Relaxed structures from a DFT study of the etch step *TaCl4 + *Cl → TaCl5(g) (the Ta is an adatom, and takes Cl from the terrace) on Ta(110) with 4.9 Cl per nm² on its terrace

They can include metastable forms and reference structures, such as a clean host or a free molecule. Learned potentials proposed many of the starting structures, and made any amorphous part.

A slab (Cl10Ta65), relaxed in r2SCAN+rVV10 with the first 32 atoms held:
75
Lattice="11.4097 0 0 -3.8032 10.7572 0 0 0 22.5" pbc="T T F"
Ta 0.951 1.345 6
Ta 3.803 1.345 6
Ta 6.656 1.345 6
Ta 9.508 1.345 6
Ta 0 4.034 6
Ta 2.852 4.034 6
Ta 5.705 4.034 6
Ta 8.557 4.034 6
Ta -0.951 6.723 6
Ta 1.902 6.723 6
Ta 4.754 6.723 6
Ta 7.606 6.723 6
Ta -1.902 9.412 6
Ta 0.951 9.412 6
Ta 3.803 9.412 6
Ta 6.656 9.412 6
Ta 0 0 8.329
Ta 2.852 0 8.329
Ta 5.705 0 8.329
Ta 8.557 0 8.329
Ta -0.951 2.689 8.329
Ta 1.902 2.689 8.329
Ta 4.754 2.689 8.329
Ta 7.606 2.689 8.329
Ta -1.902 5.379 8.329
Ta 0.951 5.379 8.329
Ta 3.803 5.379 8.329
Ta 6.656 5.379 8.329
Ta -2.852 8.068 8.329
Ta 0 8.068 8.329
Ta 2.852 8.068 8.329
Ta 5.705 8.068 8.329
Ta 0.958 1.339 10.636
Ta 6.625 1.309 10.596
Ta 2.848 4.014 10.617
Ta 8.554 4.014 10.624
Ta -0.935 6.739 10.624
Ta 1.893 6.716 10.623
Ta 4.763 6.749 10.608
Ta 0.968 9.446 10.595
Ta 3.832 9.408 10.639
Ta 6.648 9.416 10.634
Ta 3.798 1.345 10.658
Ta 9.502 1.339 10.668
Ta -0.01 4.043 10.705
Ta 5.728 4.04 10.658
Ta 7.617 6.719 10.651
Ta -1.906 9.398 10.672
Ta 7.555 2.603 12.781
Ta 3.768 5.364 12.821
Ta 0.066 8.139 12.801
Ta 1.899 2.694 12.871
Ta 9.488 5.404 12.854
Ta 5.749 8.016 12.933
Ta 2.877 8.075 12.94
Ta 5.689 0.031 12.989
Ta 8.546 0.003 13.041
Ta 4.758 2.673 12.999
Ta 6.677 5.361 12.978
Ta -2.837 8.046 12.978
Ta 7.61 10.74 12.955
Ta -0.955 10.756 13.023
Ta 10.447 2.671 13.079
Ta 1.007 5.43 13.051
Cl 8.523 3.933 14.708
Cl -0.826 6.749 14.717
Cl 10.024 0.871 14.9
Cl 4.215 1.061 14.895
Cl 0.66 3.614 14.868
Cl 5.12 4.529 14.946
Cl -2.414 9.758 14.859
Cl 3.252 9.769 14.895
Ta 3.867 6.754 15.118
Cl 5.942 7.858 15.534
Cl 2.123 6.513 16.613

A slab (Cl10Ta65), relaxed in r2SCAN+rVV10 with the first 32 atoms held:
75
Lattice="11.4097 0 0 -3.8032 10.7572 0 0 0 22.5" pbc="T T F"
Ta 0.951 1.345 6
Ta 3.803 1.345 6
Ta 6.656 1.345 6
Ta 9.508 1.345 6
Ta 0 4.034 6
Ta 2.852 4.034 6
Ta 5.705 4.034 6
Ta 8.557 4.034 6
Ta -0.951 6.723 6
Ta 1.902 6.723 6
Ta 4.754 6.723 6
Ta 7.606 6.723 6
Ta -1.902 9.412 6
Ta 0.951 9.412 6
Ta 3.803 9.412 6
Ta 6.656 9.412 6
Ta 0 0 8.329
Ta 2.852 0 8.329
Ta 5.705 0 8.329
Ta 8.557 0 8.329
Ta -0.951 2.689 8.329
Ta 1.902 2.689 8.329
Ta 4.754 2.689 8.329
Ta 7.606 2.689 8.329
Ta -1.902 5.379 8.329
Ta 0.951 5.379 8.329
Ta 3.803 5.379 8.329
Ta 6.656 5.379 8.329
Ta -2.852 8.068 8.329
Ta 0 8.068 8.329
Ta 2.852 8.068 8.329
Ta 5.705 8.068 8.329
Ta 3.826 1.347 10.634
Ta 6.665 1.328 10.636
Ta 9.501 1.321 10.641
Ta 0.007 4.03 10.615
Ta 5.708 4.023 10.611
Ta 8.579 4.025 10.627
Ta 1.911 6.734 10.636
Ta 4.736 6.721 10.645
Ta 7.612 6.727 10.63
Ta -1.899 9.402 10.613
Ta 0.95 9.401 10.601
Ta 3.809 9.402 10.575
Ta 0.947 1.354 10.69
Ta 2.839 4.046 10.672
Ta -0.941 6.707 10.698
Ta 6.657 9.424 10.661
Ta 6.721 5.382 12.826
Ta 4.762 2.656 12.874
Ta 10.441 2.709 12.881
Ta 0.924 5.364 12.864
Ta -2.789 8.072 12.937
Ta 2.863 8.171 12.872
Ta -0.914 10.692 12.86
Ta 1.863 10.699 12.901
Ta 4.696 10.651 12.866
Ta 11.395 0.009 13.049
Ta 7.605 2.7 12.967
Ta 9.469 5.348 13.016
Ta 3.775 5.411 13.049
Ta 0.028 8.103 12.993
Ta 5.687 8.109 12.964
Ta 1.899 2.698 13.061
Cl 9.577 1.195 14.739
Cl 2.029 6.717 14.738
Cl 0.2 3.884 14.819
Cl 7.212 8.959 14.836
Cl 1.664 0.844 14.854
Cl 6.136 1.445 14.898
Cl 5.363 6.351 14.935
Cl -1.431 7.062 14.851
Cl 3.629 3.663 15.033
Ta 6.173 3.967 15.019
Cl 7.776 4.059 16.703

A slab (Cl10Ta65), relaxed in r2SCAN+rVV10 with the first 32 atoms held:
75
Lattice="11.4097 0 0 -3.8032 10.7572 0 0 0 22.5" pbc="T T F"
Ta 0.951 1.345 6
Ta 3.803 1.345 6
Ta 6.656 1.345 6
Ta 9.508 1.345 6
Ta 0 4.034 6
Ta 2.852 4.034 6
Ta 5.705 4.034 6
Ta 8.557 4.034 6
Ta -0.951 6.723 6
Ta 1.902 6.723 6
Ta 4.754 6.723 6
Ta 7.606 6.723 6
Ta -1.902 9.412 6
Ta 0.951 9.412 6
Ta 3.803 9.412 6
Ta 6.656 9.412 6
Ta 0 0 8.329
Ta 2.852 0 8.329
Ta 5.705 0 8.329
Ta 8.557 0 8.329
Ta -0.951 2.689 8.329
Ta 1.902 2.689 8.329
Ta 4.754 2.689 8.329
Ta 7.606 2.689 8.329
Ta -1.902 5.379 8.329
Ta 0.951 5.379 8.329
Ta 3.803 5.379 8.329
Ta 6.656 5.379 8.329
Ta -2.852 8.068 8.329
Ta 0 8.068 8.329
Ta 2.852 8.068 8.329
Ta 5.705 8.068 8.329
Ta 3.818 1.329 10.633
Ta 9.497 1.324 10.63
Ta 2.842 4.032 10.637
Ta 5.702 4.017 10.617
Ta 8.556 4.035 10.648
Ta 0.008 4.061 10.633
Ta 4.788 6.716 10.59
Ta 7.607 6.735 10.621
Ta 1.93 6.768 10.586
Ta -1.891 9.428 10.636
Ta 3.77 9.363 10.606
Ta 6.674 1.328 10.685
Ta 0.943 1.363 10.698
Ta -0.96 6.725 10.68
Ta 0.95 9.407 10.668
Ta 6.644 9.402 10.668
Ta 3.81 5.322 12.824
Ta 0.974 5.508 12.775
Ta 8.539 8.094 12.83
Ta 4.7 10.647 12.787
Ta 4.777 2.632 12.917
Ta 10.413 2.724 12.855
Ta 0.022 0.02 13.001
Ta 2.855 0.033 12.97
Ta 7.653 2.696 12.98
Ta 9.499 5.335 12.985
Ta 6.665 5.36 12.993
Ta 5.739 8.039 13.023
Ta -0.009 8.096 13.035
Ta 1.903 10.708 13.03
Ta 1.923 2.731 13.077
Ta 2.922 7.941 13.086
Cl 9.59 1.131 14.708
Cl 0.143 4.101 14.708
Cl 6.2 1.713 14.838
Cl -1.616 7.107 14.826
Cl 1.49 0.945 14.895
Cl 3.569 3.891 14.939
Cl 0.408 9.797 14.903
Ta 4.768 6.457 15.07
Cl 6.714 5.092 15.539
Cl 6.18 8.403 15.493
Cl 2.824 7.749 15.693

A slab (Cl5Ta64), relaxed in r2SCAN+rVV10 with the first 32 atoms held:
69
Lattice="11.4097 0 0 -3.8032 10.7572 0 0 0 22.5" pbc="T T F"
Ta 0.951 1.345 6
Ta 3.803 1.345 6
Ta 6.656 1.345 6
Ta 9.508 1.345 6
Ta 0 4.034 6
Ta 2.852 4.034 6
Ta 5.705 4.034 6
Ta 8.557 4.034 6
Ta -0.951 6.723 6
Ta 1.902 6.723 6
Ta 4.754 6.723 6
Ta 7.606 6.723 6
Ta -1.902 9.412 6
Ta 0.951 9.412 6
Ta 3.803 9.412 6
Ta 6.656 9.412 6
Ta 0 0 8.329
Ta 2.852 0 8.329
Ta 5.705 0 8.329
Ta 8.557 0 8.329
Ta -0.951 2.689 8.329
Ta 1.902 2.689 8.329
Ta 4.754 2.689 8.329
Ta 7.606 2.689 8.329
Ta -1.902 5.379 8.329
Ta 0.951 5.379 8.329
Ta 3.803 5.379 8.329
Ta 6.656 5.379 8.329
Ta -2.852 8.068 8.329
Ta 0 8.068 8.329
Ta 2.852 8.068 8.329
Ta 5.705 8.068 8.329
Ta 0.012 4.046 10.643
Ta 2.846 4.032 10.647
Ta 5.695 4.045 10.624
Ta 8.559 4.039 10.65
Ta -0.955 6.706 10.621
Ta 1.912 6.739 10.608
Ta 4.76 6.72 10.62
Ta 7.607 6.725 10.614
Ta -1.895 9.41 10.638
Ta 3.787 9.391 10.611
Ta 6.66 9.414 10.644
Ta 3.807 1.342 10.671
Ta 9.497 1.335 10.652
Ta 0.937 1.352 10.727
Ta 6.669 1.353 10.678
Ta 0.951 9.408 10.664
Ta 6.645 5.404 12.845
Ta 8.555 8.054 12.835
Ta 4.719 2.771 12.882
Ta 10.385 2.751 12.902
Ta 3.796 5.378 12.858
Ta 9.471 5.409 12.892
Ta 1.002 5.469 12.901
Ta -0.023 7.997 12.915
Ta 2.901 8.031 12.873
Ta 5.733 8.051 12.861
Ta 4.744 10.625 12.875
Ta -0.95 10.701 12.944
Ta 1.927 2.716 13.018
Ta 7.609 2.747 12.978
Ta 7.612 10.724 13.008
Ta 1.968 10.752 12.976
Cl 9.54 1.209 14.744
Cl 6.057 1.779 14.81
Cl 0.22 3.979 14.76
Cl 0.591 9.585 14.78
Cl 1.562 0.935 14.854

A slab (Cl10Ta65), relaxed in r2SCAN+rVV10 with the first 32 atoms held:
75
Lattice="11.4097 0 0 -3.8032 10.7572 0 0 0 22.5" pbc="T T F"
Ta 0.951 1.345 6
Ta 3.803 1.345 6
Ta 6.656 1.345 6
Ta 9.508 1.345 6
Ta 0 4.034 6
Ta 2.852 4.034 6
Ta 5.705 4.034 6
Ta 8.557 4.034 6
Ta -0.951 6.723 6
Ta 1.902 6.723 6
Ta 4.754 6.723 6
Ta 7.606 6.723 6
Ta -1.902 9.412 6
Ta 0.951 9.412 6
Ta 3.803 9.412 6
Ta 6.656 9.412 6
Ta 0 0 8.329
Ta 2.852 0 8.329
Ta 5.705 0 8.329
Ta 8.557 0 8.329
Ta -0.951 2.689 8.329
Ta 1.902 2.689 8.329
Ta 4.754 2.689 8.329
Ta 7.606 2.689 8.329
Ta -1.902 5.379 8.329
Ta 0.951 5.379 8.329
Ta 3.803 5.379 8.329
Ta 6.656 5.379 8.329
Ta -2.852 8.068 8.329
Ta 0 8.068 8.329
Ta 2.852 8.068 8.329
Ta 5.705 8.068 8.329
Ta 3.803 1.345 10.635
Ta 9.508 1.344 10.626
Ta 2.861 4.023 10.642
Ta 5.686 4.048 10.63
Ta 0.024 4.067 10.609
Ta -0.964 6.728 10.642
Ta 1.902 6.723 10.638
Ta 4.768 6.719 10.643
Ta 7.607 6.723 10.635
Ta -1.882 9.399 10.63
Ta 0.943 9.424 10.642
Ta 3.78 9.379 10.609
Ta 0.944 1.333 10.664
Ta 6.662 1.356 10.664
Ta 8.549 4.024 10.663
Ta 6.665 9.423 10.664
Ta -0.92 2.731 12.783
Ta 4.725 10.714 12.783
Ta 4.746 2.723 12.901
Ta 0.879 5.277 12.916
Ta 6.621 5.374 12.901
Ta -2.817 8.072 12.902
Ta 2.925 8.17 12.916
Ta -0.942 10.723 12.901
Ta 5.703 0.055 12.994
Ta 1.905 2.634 12.994
Ta 3.807 5.376 12.967
Ta 9.456 5.362 12.994
Ta -0.002 8.07 12.966
Ta 5.758 8.083 12.995
Ta 7.598 2.695 13.06
Ta -3.793 10.75 13.061
Cl 9.509 1.344 14.686
Cl 1.617 0.935 14.889
Cl 5.99 1.755 14.888
Cl 2.475 4.258 14.94
Cl 7.949 4.524 14.888
Cl -0.616 6.443 14.939
Ta 1.902 6.724 14.944
Cl 4.418 7.005 14.94
Cl 7.265 8.921 14.889
Cl 1.327 9.19 14.94
Cl 1.901 6.731 17.339

A slab (Cl10Ta65), relaxed in r2SCAN+rVV10 with the first 32 atoms held:
75
Lattice="11.4097 0 0 -3.8032 10.7572 0 0 0 22.5" pbc="T T F"
Ta 0.951 1.345 6
Ta 3.803 1.345 6
Ta 6.656 1.345 6
Ta 9.508 1.345 6
Ta 0 4.034 6
Ta 2.852 4.034 6
Ta 5.705 4.034 6
Ta 8.557 4.034 6
Ta -0.951 6.723 6
Ta 1.902 6.723 6
Ta 4.754 6.723 6
Ta 7.606 6.723 6
Ta -1.902 9.412 6
Ta 0.951 9.412 6
Ta 3.803 9.412 6
Ta 6.656 9.412 6
Ta 0 0 8.329
Ta 2.852 0 8.329
Ta 5.705 0 8.329
Ta 8.557 0 8.329
Ta -0.951 2.689 8.329
Ta 1.902 2.689 8.329
Ta 4.754 2.689 8.329
Ta 7.606 2.689 8.329
Ta -1.902 5.379 8.329
Ta 0.951 5.379 8.329
Ta 3.803 5.379 8.329
Ta 6.656 5.379 8.329
Ta -2.852 8.068 8.329
Ta 0 8.068 8.329
Ta 2.852 8.068 8.329
Ta 5.705 8.068 8.329
Ta 3.805 1.343 10.581
Ta 9.51 1.35 10.597
Ta 1.898 6.712 10.629
Ta 7.612 6.727 10.576
Ta 3.807 9.396 10.63
Ta 6.664 9.417 10.598
Ta 0.947 1.333 10.657
Ta 6.657 1.351 10.655
Ta 0.009 4.04 10.653
Ta 2.873 4.033 10.653
Ta 5.707 4.032 10.663
Ta 8.543 4.037 10.66
Ta -0.958 6.737 10.658
Ta 4.764 6.708 10.663
Ta -1.901 9.412 10.656
Ta 0.934 9.415 10.654
Ta 2.899 0.101 12.841
Ta 6.73 5.472 12.842
Ta 8.64 0.017 12.859
Ta 4.711 2.586 12.852
Ta 10.411 2.607 12.94
Ta 0.915 5.332 12.889
Ta 8.444 8.016 12.876
Ta 2.883 8.12 12.861
Ta 5.741 8.124 12.906
Ta 5.698 0.046 12.984
Ta 1.901 2.662 12.989
Ta 7.594 2.704 13.038
Ta 9.466 5.372 12.998
Ta -0.038 8.099 13.047
Ta 7.576 10.71 12.968
Ta 3.78 5.357 13.089
Cl 5.717 4.032 14.692
Cl -1.886 9.418 14.689
Cl 7.301 0.87 14.829
Cl 0.402 1.629 14.826
Cl 9.129 3.671 14.862
Cl 4.467 7.315 14.92
Cl 2.315 4.206 14.997
Cl -0.48 6.379 14.979
Ta 2.025 6.683 14.976
Cl 1.445 9.112 14.971
Cl 2.179 6.621 17.361

A slab (Cl10Ta65), relaxed in r2SCAN+rVV10 with the first 32 atoms held:
75
Lattice="11.4097 0 0 -3.8032 10.7572 0 0 0 22.5" pbc="T T F"
Ta 0.951 1.345 6
Ta 3.803 1.345 6
Ta 6.656 1.345 6
Ta 9.508 1.345 6
Ta 0 4.034 6
Ta 2.852 4.034 6
Ta 5.705 4.034 6
Ta 8.557 4.034 6
Ta -0.951 6.723 6
Ta 1.902 6.723 6
Ta 4.754 6.723 6
Ta 7.606 6.723 6
Ta -1.902 9.412 6
Ta 0.951 9.412 6
Ta 3.803 9.412 6
Ta 6.656 9.412 6
Ta 0 0 8.329
Ta 2.852 0 8.329
Ta 5.705 0 8.329
Ta 8.557 0 8.329
Ta -0.951 2.689 8.329
Ta 1.902 2.689 8.329
Ta 4.754 2.689 8.329
Ta 7.606 2.689 8.329
Ta -1.902 5.379 8.329
Ta 0.951 5.379 8.329
Ta 3.803 5.379 8.329
Ta 6.656 5.379 8.329
Ta -2.852 8.068 8.329
Ta 0 8.068 8.329
Ta 2.852 8.068 8.329
Ta 5.705 8.068 8.329
Ta 3.802 1.345 10.599
Ta 9.508 1.346 10.6
Ta 8.554 4.033 10.606
Ta 0.005 4.061 10.64
Ta 5.722 4.059 10.633
Ta 1.901 6.724 10.636
Ta 7.606 6.724 10.562
Ta -1.92 9.389 10.632
Ta 3.797 9.386 10.64
Ta 6.657 9.416 10.605
Ta 0.952 1.341 10.686
Ta 6.654 1.35 10.686
Ta 2.882 4.025 10.675
Ta -0.952 6.731 10.669
Ta 4.755 6.716 10.668
Ta 0.921 9.421 10.675
Ta 2.823 0.027 12.834
Ta 4.781 2.663 12.834
Ta 8.609 0.019 12.855
Ta 10.405 2.671 12.858
Ta 0.921 5.299 12.883
Ta 9.47 5.332 12.91
Ta 6.779 5.443 12.87
Ta 8.434 8.005 12.869
Ta 2.881 8.148 12.882
Ta 5.742 8.116 12.909
Ta 5.681 0.048 13.042
Ta 1.922 2.643 13.041
Ta 7.647 2.743 12.986
Ta 7.563 10.705 12.985
Ta 3.833 5.342 13.089
Ta -0.03 8.104 13.09
Cl 5.739 4.1 14.72
Cl -1.932 9.343 14.72
Cl 7.378 0.982 14.833
Cl 3.807 1.342 14.788
Cl 0.229 1.706 14.834
Cl -0.584 6.216 14.921
Cl 4.389 7.23 14.919
Cl 2.349 4.297 15.027
Ta 1.903 6.722 14.964
Cl 1.456 9.146 15.027
Cl 1.902 6.718 17.358
